Relaxed structures from a DFT study of AlHMe2 adsorbed on bare anatase TiO2(101)

They can include metastable forms and reference structures, such as a clean host or a free molecule. Learned potentials proposed many of the starting structures, and made any amorphous part.

A slab (AlC2H7O96Ti48), relaxed in r2SCAN+rVV10 with the first 36 atoms held:
154
Lattice="11.3252 0 0 0 10.2475 0 0 0 34" pbc="T T F"
O 3.773 1.525 5
O 7.548 1.525 5
O 11.323 1.525 5
O 1.885 6.649 5
O 5.661 6.649 5
O 9.436 6.649 5
O 1.886 3.627 5.66
O 5.661 3.627 5.66
O 9.436 3.627 5.66
O 3.773 8.751 5.66
O 7.548 8.751 5.66
O 11.323 8.751 5.66
Ti 3.774 3.12 5.878
Ti 7.549 3.12 5.878
Ti 11.324 3.12 5.878
Ti 1.886 8.243 5.878
Ti 5.661 8.243 5.878
Ti 9.436 8.243 5.878
Ti 3.773 0.345 6.408
Ti 7.548 0.345 6.408
Ti 11.323 0.345 6.408
O 3.773 5.083 6.402
O 7.548 5.083 6.402
O 11.323 5.083 6.402
Ti 1.885 5.469 6.408
Ti 5.66 5.469 6.408
Ti 9.435 5.469 6.408
O 1.886 10.207 6.402
O 5.661 10.207 6.402
O 9.436 10.207 6.402
O 3.773 2.171 7.378
O 7.549 2.171 7.378
O 11.324 2.171 7.378
O 1.886 7.295 7.378
O 5.661 7.295 7.378
O 9.436 7.295 7.378
O 9.436 5.041 8.449
O 1.886 5.042 8.452
O 5.661 5.042 8.452
O 0 10.164 8.451
O 3.773 10.16 8.459
O 7.546 10.164 8.45
Ti -0.001 1.671 9.32
Ti 3.774 1.659 9.317
Ti 7.548 1.671 9.32
Ti 1.887 6.794 9.322
Ti 5.659 6.794 9.322
Ti 9.436 6.795 9.32
O 1.887 2.068 9.372
O 5.66 2.068 9.372
O 9.436 2.07 9.368
O 3.773 7.194 9.372
O 7.548 7.194 9.37
O 11.324 7.194 9.37
O 0 3.566 9.94
O 3.773 3.565 9.939
O 7.547 3.566 9.94
O 1.887 8.688 9.95
O 5.66 8.688 9.949
O 9.436 8.689 9.945
Ti 1.889 3.95 9.99
Ti 9.436 3.95 9.986
Ti 5.658 3.95 9.99
Ti 3.773 9.069 10.014
Ti 7.548 9.075 9.99
Ti 11.324 9.075 9.991
O 3.774 0.606 10.848
O 7.551 0.61 10.842
O 11.322 0.61 10.843
O 1.892 5.735 10.847
O 5.654 5.735 10.847
O 9.436 5.732 10.841
O 1.888 3.532 11.956
O 5.659 3.532 11.956
O 9.436 3.529 11.954
O 3.773 8.645 11.991
O 0.004 8.654 11.959
O 7.541 8.653 11.958
Ti 0 0.191 12.81
Ti 3.774 0.176 12.807
Ti 7.549 0.191 12.809
Ti 1.887 5.317 12.811
Ti 5.658 5.317 12.812
Ti 9.435 5.314 12.806
O 1.887 0.576 12.856
O 5.661 0.576 12.856
O 9.437 0.574 12.859
O 0 5.701 12.857
O 3.773 5.705 12.884
O 7.546 5.702 12.856
O 3.774 2.072 13.432
O 7.549 2.07 13.43
O 11.324 2.07 13.432
O 9.436 7.196 13.419
Ti 1.891 2.467 13.475
Ti 5.657 2.467 13.475
Ti 9.436 2.471 13.478
O 1.886 7.19 13.461
O 5.659 7.189 13.464
Ti 7.549 7.594 13.481
Ti 11.323 7.594 13.482
Ti 3.772 7.583 13.559
O 1.885 4.221 14.346
O 5.66 4.222 14.346
O 9.435 4.224 14.342
O 0.005 9.351 14.35
O 7.547 9.351 14.348
O 3.774 9.376 14.369
O 1.885 1.974 15.425
O 5.665 1.976 15.424
O 9.435 1.972 15.429
O 7.576 7.103 15.423
O 11.294 7.103 15.423
O 3.767 7.15 15.509
Ti 1.853 3.804 16.375
Ti 5.692 3.807 16.376
Ti 9.434 3.792 16.388
O 3.772 4.218 16.388
O 7.557 4.188 16.366
O 11.313 4.187 16.367
Ti 0 8.936 16.384
Ti 3.778 8.933 16.367
Ti 7.55 8.937 16.383
O 1.888 9.323 16.398
O 5.664 9.33 16.384
O 9.437 9.326 16.38
Ti 1.89 1.033 16.931
Ti 5.661 1.035 16.929
Ti 9.437 1.025 16.932
Ti 7.563 6.16 16.925
Ti 11.305 6.158 16.923
Ti 3.77 6.038 17.023
O 3.776 0.542 17.149
O 1.857 5.655 17.11
O 5.686 5.653 17.112
O -0.001 0.526 17.151
O 7.55 0.526 17.154
O 9.434 5.635 17.163
O 1.873 2.642 17.791
O 5.674 2.644 17.791
O 9.436 2.629 17.801
O 7.555 7.759 17.791
O 11.313 7.756 17.793
O 3.801 7.854 17.882
H 3.754 5.697 18.869
Al 3.824 7.267 19.612
H 1.271 7.579 19.89
H 6.346 6.864 20.051
H 5.92 8.531 20.371
C 5.564 7.5 20.467
C 2.151 7.661 20.531
H 2.168 8.682 20.929
H 2.005 6.999 21.389
H 5.497 7.286 21.538

A slab (AlC2H7O96Ti48), relaxed in r2SCAN+rVV10 with the first 36 atoms held:
154
Lattice="11.3252 0 0 0 10.2475 0 0 0 34" pbc="T T F"
O 3.773 1.525 5
O 7.548 1.525 5
O 11.323 1.525 5
O 1.885 6.649 5
O 5.661 6.649 5
O 9.436 6.649 5
O 1.886 3.627 5.66
O 5.661 3.627 5.66
O 9.436 3.627 5.66
O 3.773 8.751 5.66
O 7.548 8.751 5.66
O 11.323 8.751 5.66
Ti 3.774 3.12 5.878
Ti 7.549 3.12 5.878
Ti 11.324 3.12 5.878
Ti 1.886 8.243 5.878
Ti 5.661 8.243 5.878
Ti 9.436 8.243 5.878
Ti 3.773 0.345 6.408
Ti 7.548 0.345 6.408
Ti 11.323 0.345 6.408
O 3.773 5.083 6.402
O 7.548 5.083 6.402
O 11.323 5.083 6.402
Ti 1.885 5.469 6.408
Ti 5.66 5.469 6.408
Ti 9.435 5.469 6.408
O 1.886 10.207 6.402
O 5.661 10.207 6.402
O 9.436 10.207 6.402
O 3.773 2.171 7.378
O 7.549 2.171 7.378
O 11.324 2.171 7.378
O 1.886 7.295 7.378
O 5.661 7.295 7.378
O 9.436 7.295 7.378
O 7.548 10.165 8.449
O 1.885 5.036 8.458
O 5.659 5.04 8.45
O 9.438 5.04 8.451
O 3.773 10.165 8.452
O 11.324 10.165 8.452
Ti 0 1.67 9.322
Ti 3.772 1.67 9.322
Ti 7.548 1.671 9.32
Ti 1.886 6.783 9.318
Ti 5.66 6.794 9.32
Ti 9.437 6.794 9.321
O 1.886 2.07 9.373
O 5.66 2.07 9.37
O 9.437 2.07 9.371
O 0 7.191 9.372
O 3.772 7.191 9.372
O 7.549 7.193 9.368
O -0.001 3.564 9.95
O 3.772 3.564 9.949
O 7.548 3.565 9.945
O 1.886 8.688 9.939
O 5.66 8.689 9.94
O 9.437 8.689 9.94
Ti 1.886 3.945 10.014
Ti 5.66 3.951 9.99
Ti 9.436 3.951 9.99
Ti 0.002 9.073 9.99
Ti 3.77 9.073 9.99
Ti 7.549 9.073 9.986
O 0.005 0.611 10.847
O 3.766 0.611 10.847
O 7.548 0.608 10.841
O 1.887 5.729 10.848
O 5.664 5.733 10.842
O 9.435 5.733 10.843
O 1.886 3.52 11.991
O 5.653 3.528 11.958
O 9.442 3.529 11.959
O 0.001 8.655 11.956
O 3.772 8.655 11.956
O 7.549 8.652 11.954
Ti 0 0.192 12.811
Ti 3.771 0.193 12.811
Ti 7.548 0.189 12.806
Ti 1.887 5.299 12.808
Ti 5.661 5.314 12.809
Ti 9.438 5.314 12.811
O 1.885 0.581 12.885
O 5.659 0.577 12.856
O 9.438 0.577 12.857
O 0 5.698 12.855
O 3.774 5.698 12.856
O 7.549 5.696 12.859
O 7.548 2.072 13.419
O 1.887 7.195 13.431
O 5.662 7.193 13.43
O 9.437 7.192 13.431
O 3.772 2.065 13.464
O 11.324 2.065 13.461
Ti 5.661 2.47 13.481
Ti 9.435 2.47 13.481
Ti 0.004 7.59 13.475
Ti 3.769 7.59 13.474
Ti 7.549 7.594 13.477
Ti 1.885 2.459 13.559
O 5.66 4.226 14.348
O 9.443 4.227 14.35
O 3.773 9.344 14.345
O 7.548 9.346 14.342
O 11.323 9.343 14.346
O 1.886 4.252 14.369
O 5.69 1.977 15.423
O 9.406 1.978 15.423
O 3.778 7.098 15.424
O 7.548 7.094 15.429
O 11.323 7.096 15.425
O 1.879 2.025 15.508
Ti 1.891 3.807 16.368
Ti 5.663 3.811 16.383
Ti 9.438 3.811 16.385
O 0.002 4.197 16.399
O 3.777 4.205 16.384
O 7.55 4.2 16.38
Ti 3.805 8.928 16.375
Ti 7.546 8.914 16.388
Ti 11.29 8.926 16.375
O 1.885 9.339 16.387
O 5.669 9.31 16.366
O 9.426 9.309 16.367
Ti 5.675 1.036 16.925
Ti 9.417 1.033 16.923
Ti 7.55 6.147 16.931
Ti 0.004 6.155 16.931
Ti 3.774 6.157 16.928
Ti 1.882 0.911 17.021
O 3.799 0.527 17.111
O 11.295 0.529 17.108
O 1.889 5.664 17.15
O 7.547 0.509 17.163
O 5.663 5.648 17.154
O 9.438 5.648 17.151
O 5.667 2.634 17.791
O 9.426 2.63 17.793
O 3.787 7.766 17.791
O 7.548 7.751 17.801
O 11.311 7.764 17.791
O 1.917 2.727 17.882
H 1.865 0.566 18.864
Al 1.948 2.133 19.61
H 10.726 2.478 19.896
H 4.433 1.615 20.111
H 4.128 3.333 20.244
C 3.698 2.348 20.451
C 0.281 2.527 20.541
H 0.314 3.533 20.973
H 0.123 1.838 21.376
H 3.619 2.254 21.538

A slab (AlC2H7O96Ti48), relaxed in r2SCAN+rVV10 with the first 36 atoms held:
154
Lattice="11.3252 0 0 0 10.2475 0 0 0 34" pbc="T T F"
O 3.773 1.525 5
O 7.548 1.525 5
O 11.323 1.525 5
O 1.885 6.649 5
O 5.661 6.649 5
O 9.436 6.649 5
O 1.886 3.627 5.66
O 5.661 3.627 5.66
O 9.436 3.627 5.66
O 3.773 8.751 5.66
O 7.548 8.751 5.66
O 11.323 8.751 5.66
Ti 3.774 3.12 5.878
Ti 7.549 3.12 5.878
Ti 11.324 3.12 5.878
Ti 1.886 8.243 5.878
Ti 5.661 8.243 5.878
Ti 9.436 8.243 5.878
Ti 3.773 0.345 6.408
Ti 7.548 0.345 6.408
Ti 11.323 0.345 6.408
O 3.773 5.083 6.402
O 7.548 5.083 6.402
O 11.323 5.083 6.402
Ti 1.885 5.469 6.408
Ti 5.66 5.469 6.408
Ti 9.435 5.469 6.408
O 1.886 10.207 6.402
O 5.661 10.207 6.402
O 9.436 10.207 6.402
O 3.773 2.171 7.378
O 7.549 2.171 7.378
O 11.324 2.171 7.378
O 1.886 7.295 7.378
O 5.661 7.295 7.378
O 9.436 7.295 7.378
O 1.885 5.047 8.444
O 5.663 5.046 8.448
O 9.434 5.044 8.448
O 3.774 10.156 8.466
O 7.547 10.16 8.457
O 11.324 10.158 8.458
Ti 3.779 1.647 9.32
Ti 7.548 1.666 9.323
Ti 11.319 1.662 9.321
Ti 1.887 6.808 9.307
Ti 5.66 6.798 9.319
Ti 9.435 6.799 9.319
O 1.886 2.063 9.368
O 5.661 2.064 9.371
O 9.436 2.066 9.37
O 0 7.199 9.371
O 3.772 7.199 9.374
O 7.548 7.199 9.372
O 3.774 3.566 9.921
O 7.548 3.565 9.934
O 11.323 3.564 9.927
Ti 1.891 3.934 9.967
Ti 5.657 3.948 9.983
Ti 9.436 3.95 9.984
O 1.885 8.687 9.963
O 5.66 8.688 9.963
O 9.436 8.689 9.958
Ti 3.775 9.071 10.039
Ti 7.547 9.078 10.005
Ti 11.322 9.076 10.01
O 7.551 0.611 10.849
O 11.322 0.609 10.849
O 1.89 5.739 10.836
O 5.654 5.737 10.84
O 9.439 5.737 10.838
O 3.776 0.61 10.855
O 1.891 3.532 11.927
O 5.653 3.536 11.943
O 9.439 3.537 11.949
O 3.772 8.649 12.008
O 7.546 8.658 11.979
O 11.323 8.652 11.987
Ti 1.888 5.36 12.746
Ti 3.784 0.158 12.833
Ti 7.548 0.191 12.826
Ti 11.316 0.185 12.825
Ti 5.662 5.329 12.798
Ti 9.434 5.33 12.799
O 7.549 5.723 12.848
O 1.888 0.573 12.855
O 5.662 0.573 12.866
O 9.437 0.574 12.869
O -0.001 5.723 12.856
O 3.77 5.712 12.883
O 3.774 2.078 13.427
O 7.551 2.077 13.42
O 11.323 2.075 13.419
Ti 1.894 2.448 13.425
Ti 5.659 2.477 13.467
Ti 9.437 2.481 13.474
O 1.884 7.189 13.486
O 5.661 7.195 13.467
O 9.434 7.201 13.453
Ti 7.547 7.602 13.511
Ti 11.318 7.601 13.533
Ti 3.779 7.582 13.609
O 1.863 4.225 14.289
O 5.692 4.231 14.32
O 9.431 4.237 14.33
O 0.011 9.371 14.376
O 3.774 9.376 14.393
O 7.55 9.366 14.373
O 1.875 2.003 15.419
O 5.664 1.992 15.415
O 9.438 1.997 15.426
O 3.799 7.145 15.519
O 7.552 7.125 15.456
O 11.27 7.141 15.48
Ti 1.889 3.937 16.185
O 3.785 4.266 16.248
O 11.316 4.23 16.335
Ti 5.657 3.844 16.354
Ti 9.431 3.838 16.371
O 7.549 4.233 16.351
Ti 3.781 8.914 16.441
Ti 0.009 8.972 16.425
Ti 7.551 8.963 16.422
O 5.658 9.338 16.443
O 1.897 9.402 16.427
O 9.452 9.36 16.431
Ti 1.912 1.09 16.927
Ti 5.653 1.07 16.929
Ti 9.443 1.071 16.939
O 1.865 5.701 16.988
Ti 7.551 6.176 16.957
Ti 11.302 6.184 16.997
Ti 3.792 6.127 17.135
O 0.023 0.599 17.174
O 3.775 0.581 17.168
O 7.55 0.567 17.152
O 5.678 5.66 17.192
O 9.427 5.663 17.182
O 5.633 2.684 17.777
O 9.439 2.68 17.796
O 2.007 2.796 17.796
O 0.029 7.806 17.836
O 7.561 7.785 17.823
O 3.75 7.787 17.886
H 3.528 5.022 18.738
H 11.233 4.505 18.983
Al 2.383 3.845 19.297
H 0.854 5.939 19.526
C 0.715 4.857 19.643
H 4.176 2.261 20.198
C 3.259 2.693 20.604
H 0.317 4.722 20.653
H 2.61 1.866 20.912
H 3.534 3.235 21.513

A slab (AlC2H7O96Ti48), relaxed in r2SCAN+rVV10 with the first 36 atoms held:
154
Lattice="11.3252 0 0 0 10.2475 0 0 0 34" pbc="T T F"
O 3.773 1.525 5
O 7.548 1.525 5
O 11.323 1.525 5
O 1.885 6.649 5
O 5.661 6.649 5
O 9.436 6.649 5
O 1.886 3.627 5.66
O 5.661 3.627 5.66
O 9.436 3.627 5.66
O 3.773 8.751 5.66
O 7.548 8.751 5.66
O 11.323 8.751 5.66
Ti 3.774 3.12 5.878
Ti 7.549 3.12 5.878
Ti 11.324 3.12 5.878
Ti 1.886 8.243 5.878
Ti 5.661 8.243 5.878
Ti 9.436 8.243 5.878
Ti 3.773 0.345 6.408
Ti 7.548 0.345 6.408
Ti 11.323 0.345 6.408
O 3.773 5.083 6.402
O 7.548 5.083 6.402
O 11.323 5.083 6.402
Ti 1.885 5.469 6.408
Ti 5.66 5.469 6.408
Ti 9.435 5.469 6.408
O 1.886 10.207 6.402
O 5.661 10.207 6.402
O 9.436 10.207 6.402
O 3.773 2.171 7.378
O 7.549 2.171 7.378
O 11.324 2.171 7.378
O 1.886 7.295 7.378
O 5.661 7.295 7.378
O 9.436 7.295 7.378
O 1.885 5.047 8.444
O 5.663 5.046 8.448
O 9.434 5.044 8.448
O 3.774 10.156 8.465
O 7.547 10.16 8.457
O 11.324 10.158 8.458
Ti 3.778 1.647 9.32
Ti 7.548 1.666 9.323
Ti 11.32 1.662 9.321
Ti 1.887 6.808 9.307
Ti 5.66 6.798 9.319
Ti 9.435 6.799 9.319
O 1.886 2.063 9.368
O 5.661 2.064 9.371
O 9.436 2.066 9.37
O 0 7.199 9.371
O 3.772 7.199 9.374
O 7.548 7.199 9.372
O 3.774 3.566 9.922
O 7.548 3.565 9.934
O 11.323 3.564 9.927
Ti 1.891 3.934 9.967
Ti 5.657 3.948 9.983
Ti 9.436 3.95 9.984
O 1.886 8.687 9.963
O 5.66 8.688 9.963
O 9.436 8.689 9.958
Ti 3.775 9.071 10.039
Ti 7.548 9.078 10.004
Ti 11.322 9.076 10.01
O 7.551 0.611 10.849
O 11.322 0.609 10.849
O 1.89 5.739 10.836
O 5.654 5.737 10.84
O 9.439 5.737 10.838
O 3.776 0.61 10.855
O 1.891 3.532 11.927
O 5.653 3.536 11.943
O 9.439 3.537 11.949
O 3.772 8.649 12.008
O 7.546 8.658 11.979
O 11.323 8.652 11.987
Ti 1.888 5.36 12.746
Ti 3.784 0.158 12.833
Ti 7.549 0.192 12.826
Ti 11.316 0.184 12.825
Ti 5.662 5.329 12.798
Ti 9.434 5.33 12.799
O 7.549 5.723 12.848
O 1.888 0.573 12.855
O 5.662 0.573 12.866
O 9.437 0.574 12.869
O -0.001 5.723 12.856
O 3.77 5.712 12.883
O 3.774 2.078 13.427
O 7.551 2.077 13.42
O 11.323 2.075 13.419
Ti 1.894 2.448 13.424
Ti 5.659 2.477 13.468
Ti 9.437 2.481 13.474
O 1.884 7.189 13.486
O 5.661 7.195 13.467
O 9.434 7.201 13.453
Ti 7.547 7.603 13.51
Ti 11.318 7.601 13.533
Ti 3.779 7.583 13.608
O 1.863 4.226 14.29
O 5.693 4.232 14.321
O 9.431 4.237 14.33
O 0.011 9.371 14.376
O 3.774 9.376 14.393
O 7.549 9.366 14.373
O 1.875 2.003 15.419
O 5.663 1.992 15.415
O 9.438 1.997 15.426
O 3.799 7.145 15.518
O 7.552 7.125 15.455
O 11.27 7.141 15.48
Ti 1.889 3.938 16.185
O 3.786 4.266 16.248
O 11.317 4.23 16.334
Ti 5.657 3.844 16.354
Ti 9.432 3.838 16.371
O 7.549 4.233 16.351
Ti 3.781 8.914 16.441
Ti 0.009 8.972 16.425
Ti 7.551 8.963 16.422
O 5.658 9.339 16.443
O 1.896 9.402 16.426
O 9.452 9.36 16.431
Ti 1.912 1.09 16.927
Ti 5.653 1.07 16.93
Ti 9.443 1.071 16.939
O 1.866 5.701 16.988
Ti 7.551 6.176 16.957
Ti 11.303 6.185 16.999
Ti 3.792 6.127 17.133
O 0.023 0.599 17.174
O 3.775 0.581 17.169
O 7.55 0.567 17.152
O 5.678 5.66 17.191
O 9.427 5.663 17.182
O 5.634 2.684 17.777
O 9.44 2.68 17.796
O 2.007 2.795 17.797
O 0.029 7.807 17.836
O 7.56 7.785 17.823
O 3.749 7.787 17.885
H 3.528 5.02 18.736
H 11.226 4.508 18.983
Al 2.381 3.846 19.296
H 0.849 5.941 19.526
C 0.711 4.859 19.641
H 4.177 2.273 20.212
C 3.254 2.702 20.611
H 0.316 4.722 20.652
H 2.608 1.873 20.918
H 3.52 3.249 21.52

A slab (AlC2H7O96Ti48), relaxed in r2SCAN+rVV10 with the first 36 atoms held:
154
Lattice="11.3252 0 0 0 10.2475 0 0 0 34" pbc="T T F"
O 3.773 1.525 5
O 7.548 1.525 5
O 11.323 1.525 5
O 1.885 6.649 5
O 5.661 6.649 5
O 9.436 6.649 5
O 1.886 3.627 5.66
O 5.661 3.627 5.66
O 9.436 3.627 5.66
O 3.773 8.751 5.66
O 7.548 8.751 5.66
O 11.323 8.751 5.66
Ti 3.774 3.12 5.878
Ti 7.549 3.12 5.878
Ti 11.324 3.12 5.878
Ti 1.886 8.243 5.878
Ti 5.661 8.243 5.878
Ti 9.436 8.243 5.878
Ti 3.773 0.345 6.408
Ti 7.548 0.345 6.408
Ti 11.323 0.345 6.408
O 3.773 5.083 6.402
O 7.548 5.083 6.402
O 11.323 5.083 6.402
Ti 1.885 5.469 6.408
Ti 5.66 5.469 6.408
Ti 9.435 5.469 6.408
O 1.886 10.207 6.402
O 5.661 10.207 6.402
O 9.436 10.207 6.402
O 3.773 2.171 7.378
O 7.549 2.171 7.378
O 11.324 2.171 7.378
O 1.886 7.295 7.378
O 5.661 7.295 7.378
O 9.436 7.295 7.378
O 3.773 10.171 8.449
O 7.55 10.168 8.449
O 11.322 10.168 8.448
O 1.886 5.035 8.457
O 5.662 5.034 8.461
O 9.435 5.038 8.458
Ti 3.775 1.677 9.316
Ti 7.549 1.674 9.32
Ti 11.322 1.674 9.32
Ti 1.884 6.784 9.313
Ti 5.662 6.778 9.313
Ti 9.436 6.793 9.323
O 1.885 2.073 9.371
O 5.663 2.074 9.372
O 9.436 2.075 9.374
O -0.001 7.19 9.369
O 3.773 7.19 9.37
O 7.547 7.189 9.37
O 1.885 8.69 9.931
O 5.661 8.69 9.928
O 9.435 8.689 9.933
O 3.774 3.565 9.954
O 7.549 3.564 9.962
O 11.323 3.564 9.959
Ti 1.886 3.942 10.017
Ti 5.662 3.942 10.029
Ti 9.436 3.957 10.004
Ti 0.001 9.073 9.983
Ti 3.775 9.068 9.981
Ti 7.544 9.071 9.982
O 0.001 0.61 10.841
O 3.778 0.624 10.844
O 7.544 0.61 10.842
O 1.881 5.733 10.843
O 5.662 5.732 10.847
O 9.436 5.74 10.85
O 3.776 8.67 11.931
O 7.55 8.659 11.948
O 1.898 3.525 11.986
O 5.653 3.524 12
O 9.436 3.544 11.98
O 11.317 8.66 11.952
Ti 3.776 0.227 12.789
Ti 7.555 0.202 12.798
Ti 11.319 0.201 12.802
Ti 1.881 5.31 12.792
Ti 5.662 5.298 12.8
Ti 9.435 5.325 12.825
O 1.887 0.602 12.871
O 5.663 0.596 12.888
O 9.437 0.58 12.867
O 3.772 5.698 12.853
O 7.55 5.705 12.856
O 11.318 5.707 12.858
O 7.562 2.077 13.425
O 11.311 2.08 13.417
O 1.883 7.206 13.406
O 5.66 7.207 13.41
O 9.435 7.2 13.446
Ti 3.774 7.59 13.434
O 3.775 2.066 13.54
Ti 9.437 2.484 13.504
Ti 0.003 7.603 13.473
Ti 7.539 7.598 13.467
Ti 1.873 2.46 13.562
Ti 5.679 2.456 13.598
O 0.003 9.355 14.343
O 3.763 9.355 14.3
O 7.559 9.351 14.337
O 9.43 4.24 14.383
O 1.861 4.27 14.352
O 5.681 4.271 14.368
O 0.018 7.112 15.436
O 7.528 7.106 15.428
O 3.77 7.155 15.39
O 9.442 1.994 15.456
O 1.724 2.063 15.484
O 5.826 2.07 15.513
O 3.769 4.359 16.198
Ti 5.606 3.843 16.344
Ti 1.926 3.864 16.323
Ti 3.779 8.988 16.278
O 5.687 9.376 16.336
Ti 9.426 3.837 16.418
Ti 7.581 8.933 16.36
Ti 11.299 8.924 16.384
O 9.443 9.338 16.352
O 1.864 9.372 16.372
O 0.013 4.202 16.481
O 7.521 4.197 16.496
O 3.779 0.625 16.831
Ti 0.01 6.162 16.94
Ti 3.773 6.235 16.913
Ti 7.522 6.168 16.939
Ti 1.837 0.957 17.008
Ti 9.438 1.06 16.963
Ti 5.695 0.934 17.069
O 9.429 5.679 17.133
O 7.581 0.527 17.206
O 11.304 0.532 17.226
O 1.9 5.705 17.162
O 5.638 5.703 17.17
O 3.787 7.871 17.735
O 5.167 2.747 17.79
O 9.431 2.652 17.832
O 2.331 2.757 17.76
O 7.55 7.789 17.791
O 11.304 7.776 17.803
H 2.422 0.717 18.748
Al 3.74 2.037 18.762
H 5.671 9.645 18.917
C 5.318 0.399 19.198
H 4.464 0.169 19.847
H 6.086 0.879 19.809
C 3.66 2.85 20.53
H 3.329 3.89 20.465
H 4.633 2.846 21.028
H 2.954 2.33 21.183

A slab (AlC2H7O96Ti48), relaxed in r2SCAN+rVV10 with the first 36 atoms held:
154
Lattice="11.3252 0 0 0 10.2475 0 0 0 34" pbc="T T F"
O 3.773 1.525 5
O 7.548 1.525 5
O 11.323 1.525 5
O 1.885 6.649 5
O 5.661 6.649 5
O 9.436 6.649 5
O 1.886 3.627 5.66
O 5.661 3.627 5.66
O 9.436 3.627 5.66
O 3.773 8.751 5.66
O 7.548 8.751 5.66
O 11.323 8.751 5.66
Ti 3.774 3.12 5.878
Ti 7.549 3.12 5.878
Ti 11.324 3.12 5.878
Ti 1.886 8.243 5.878
Ti 5.661 8.243 5.878
Ti 9.436 8.243 5.878
Ti 3.773 0.345 6.408
Ti 7.548 0.345 6.408
Ti 11.323 0.345 6.408
O 3.773 5.083 6.402
O 7.548 5.083 6.402
O 11.323 5.083 6.402
Ti 1.885 5.469 6.408
Ti 5.66 5.469 6.408
Ti 9.435 5.469 6.408
O 1.886 10.207 6.402
O 5.661 10.207 6.402
O 9.436 10.207 6.402
O 3.773 2.171 7.378
O 7.549 2.171 7.378
O 11.324 2.171 7.378
O 1.886 7.295 7.378
O 5.661 7.295 7.378
O 9.436 7.295 7.378
O 3.773 10.161 8.449
O 1.885 5.034 8.462
O 5.661 5.037 8.455
O 9.437 5.037 8.454
O 7.547 10.164 8.454
O 11.324 10.164 8.45
Ti 3.775 1.679 9.295
Ti 7.551 1.665 9.315
Ti 11.323 1.673 9.303
Ti 1.884 6.771 9.315
Ti 5.666 6.782 9.317
Ti 9.431 6.78 9.317
O 1.887 2.056 9.392
O 5.662 2.059 9.388
O 9.438 2.06 9.387
O 3.772 7.179 9.383
O 7.548 7.181 9.386
O 11.324 7.178 9.386
O 0.001 3.563 9.943
O 3.774 3.562 9.939
O 7.549 3.565 9.943
O 1.886 8.687 9.928
O 5.66 8.687 9.934
O 9.435 8.686 9.933
Ti 1.886 3.935 10.018
Ti 5.664 3.942 9.999
Ti 9.436 3.943 10
Ti 3.771 9.048 9.971
Ti 7.549 9.066 9.992
Ti 11.323 9.053 9.977
O 3.779 0.605 10.843
O 11.32 0.605 10.85
O 7.555 0.604 10.856
O 1.89 5.723 10.864
O 5.659 5.728 10.858
O 9.432 5.726 10.855
O 1.892 3.505 11.994
O 5.653 3.519 11.971
O 9.444 3.518 11.973
O 0.007 8.64 11.956
O 3.766 8.638 11.966
O 7.542 8.642 11.966
Ti 0.004 0.211 12.738
Ti 3.776 0.234 12.713
Ti 7.553 0.185 12.787
Ti 1.879 5.263 12.799
Ti 5.679 5.292 12.801
Ti 9.423 5.29 12.801
O 9.443 0.538 12.909
O 1.891 0.558 12.883
O 5.662 0.551 12.892
O 3.771 5.674 12.9
O 7.547 5.671 12.891
O 11.324 5.672 12.879
O 7.554 2.062 13.418
O 5.656 7.183 13.435
O 9.433 7.189 13.409
Ti 3.766 7.533 13.442
Ti 11.323 7.542 13.442
O 0 2.054 13.451
O 3.779 2.058 13.458
Ti 5.673 2.452 13.495
Ti 9.438 2.451 13.5
O 1.886 7.173 13.454
Ti 7.548 7.583 13.485
Ti 1.886 2.43 13.562
O 1.872 4.202 14.396
O 5.679 4.207 14.381
O 9.437 4.206 14.383
O 0.051 9.332 14.362
O 7.539 9.322 14.384
O 3.758 9.367 14.362
O 5.713 1.957 15.445
O 9.413 1.957 15.446
O 7.55 7.06 15.44
O 11.254 7.066 15.422
O 1.88 1.941 15.512
O 3.793 7.111 15.479
Ti 3.813 9.039 16.149
Ti 11.279 8.971 16.197
Ti 7.554 8.901 16.349
Ti 1.856 3.725 16.357
Ti 5.707 3.767 16.366
Ti 9.437 3.772 16.377
O 0.009 4.187 16.45
O 3.774 4.188 16.376
O 7.553 4.164 16.475
O 5.651 9.218 16.498
O 9.449 9.223 16.452
O 1.915 9.119 16.59
Ti 9.435 1.008 16.949
Ti 3.766 6.008 16.861
Ti 11.309 6.128 16.919
Ti 5.69 1.013 16.951
Ti 7.561 6.147 16.957
O 3.794 0.513 17.064
O 7.557 0.479 17.133
O 11.322 0.488 17.057
Ti 1.889 1 17.143
O 1.905 5.657 17.146
O 5.63 5.657 17.182
O 9.457 5.651 17.155
O 5.648 2.6 17.813
O 9.461 2.591 17.815
O 7.562 7.715 17.826
O 0.21 7.754 17.829
O 1.895 2.628 17.875
O 3.588 7.78 18.015
Al 1.786 8.439 18.506
H 5.553 7.874 18.708
H 1.886 10.118 18.802
C 4.545 7.97 19.101
H 4.399 8.966 19.524
H 4.356 7.227 19.875
H 1.863 6.602 20.334
C 1.696 7.686 20.321
H 0.685 7.848 20.708
H 2.385 8.131 21.042
